Relaxed crystal structures

SrEuSe2 (R-3m), relaxed in r2SCAN+rVV10:
{"group": "R-3m", "cell": {"a": 4.36, "c": 21.398}, "sites": [["Sr", "3a", 0, 0, 0], ["Eu", "3b", 0, 0, 0.5], ["Se", "6c", 0, 0, 0.2482]]}

SrEuS2 (R-3m), relaxed in r2SCAN+rVV10:
{"group": "R-3m", "cell": {"a": 4.193, "c": 20.595}, "sites": [["Sr", "3a", 0, 0, 0], ["Eu", "3b", 0, 0, 0.5], ["S", "6c", 0, 0, 0.2479]]}

SrEuZr2O6 (R32), relaxed in r2SCAN+rVV10:
{"group": "R32", "cell": {"a": 5.819, "c": 14.07}, "sites": [["Sr", "3a", 0, 0, 0], ["Eu", "3b", 0, 0, 0.5], ["Zr", "6c", 0, 0, 0.25], ["O", "9d", 0.5707, 0, 0], ["O", "9e", 0.4244, 0, 0.5]]}

SrEu(CO3)2 (Pm), relaxed in r2SCAN+rVV10:
{"group": "Pm", "cell": {"a": 4.285, "b": 5.049, "c": 6.439, "beta": 111.9}, "sites": [["Sr", "1a", 0.35, 0, 0.709], ["Eu", "1b", 0.6674, 0.5, 0.2526], ["C", "1a", 0.2611, 0, 0.2334], ["C", "1b", 0.7573, 0.5, 0.7278], ["O", "1a", 0.4472, 0, 0.1155], ["O", "2c", 0.1798, 0.221, 0.2989], ["O", "1b", 0.5739, 0.5, 0.8476], ["O", "2c", 0.8375, 0.2792, 0.6614]]}

SrEu(CO3)2 (R-3), relaxed in r2SCAN+rVV10:
{"group": "R-3", "cell": {"a": 5.195, "c": 18.122}, "sites": [["Sr", "3a", 0, 0, 0], ["Eu", "3b", 0, 0, 0.5], ["C", "6c", 0, 0, 0.2498], ["O", "18f", 0.2468, -0.0022, 0.2499]]}

SrEu(CO3)2 (R3m), relaxed in r2SCAN+rVV10:
{"group": "R3m", "cell": {"a": 5.109, "c": 16.449}, "sites": [["Sr", "3a", 0, 0, 0], ["Eu", "3a", 0, 0, 0.4997], ["C", "3a", 0, 0, 0.2182], ["C", "3a", 0, 0, 0.7187], ["O", "9b", 0.8548, 0.1452, 0.2161], ["O", "9b", 0.8547, 0.1453, 0.7167]]}

SrEuH4 (P21/m), relaxed in r2SCAN+rVV10:
{"group": "P2_1/m", "cell": {"a": 6.186, "b": 3.754, "c": 7.171, "beta": 90.07}, "sites": [["Sr", "2e", 0.2415, 0.25, 0.1156], ["Eu", "2e", 0.7401, 0.25, 0.3884], ["H", "2e", 0.3596, 0.25, 0.4345], ["H", "2e", 0.8505, 0.25, 0.0764], ["H", "2e", 0.9743, 0.25, 0.6722], ["H", "2e", 0.4667, 0.25, 0.8121]]}

SrEu(SO3)2 (Pm), relaxed in r2SCAN+rVV10:
{"group": "Pm", "cell": {"a": 4.408, "b": 5.234, "c": 6.573, "beta": 115.05}, "sites": [["Sr", "1a", 0.33, 0, 0.71], ["Eu", "1b", 0.5583, 0.5, 0.2606], ["S", "1a", 0.0386, 0, 0.1574], ["S", "1b", 0.8568, 0.5, 0.817], ["O", "1a", 0.358, 0, 0.1166], ["O", "2c", 0.084, 0.2305, 0.3117], ["O", "1b", 0.5406, 0.5, 0.8613], ["O", "2c", 0.8086, 0.2701, 0.6618]]}

SrEuSiO4 (P-3m1), relaxed in r2SCAN+rVV10:
{"group": "P-3m1", "cell": {"a": 5.663, "c": 7.302}, "sites": [["Sr", "1a", 0, 0, 0], ["Sr", "1b", 0, 0, 0.5], ["Eu", "2d", "1/3", "2/3", 0.8235], ["Si", "2d", "1/3", "2/3", 0.3006], ["O", "2d", "1/3", "2/3", 0.5205], ["O", "6i", 0.1788, 0.8212, 0.2173]]}

SrEuMgH6 (P3m1), relaxed in r2SCAN+rVV10:
{"group": "P3m1", "cell": {"a": 5.408, "c": 4.113}, "sites": [["Mg", "1a", 0, 0, 0], ["Eu", "1b", "1/3", "2/3", 0.7404], ["Sr", "1c", "2/3", "1/3", 0.2651], ["H", "3d", 0.1798, 0.8202, 0.235], ["H", "3d", 0.8231, 0.1769, 0.7616]]}

SrEu(CO3)2 (P3m1), relaxed in r2SCAN+rVV10:
{"group": "P3m1", "cell": {"a": 5.067, "c": 5.682}, "sites": [["Sr", "1b", "1/3", "2/3", 0], ["Eu", "1c", "2/3", "1/3", 0.4986], ["C", "1a", 0, 0, 0.1563], ["C", "1a", 0, 0, 0.6554], ["O", "3d", 0.8534, 0.1466, 0.1531], ["O", "3d", 0.1465, 0.8535, 0.6517]]}
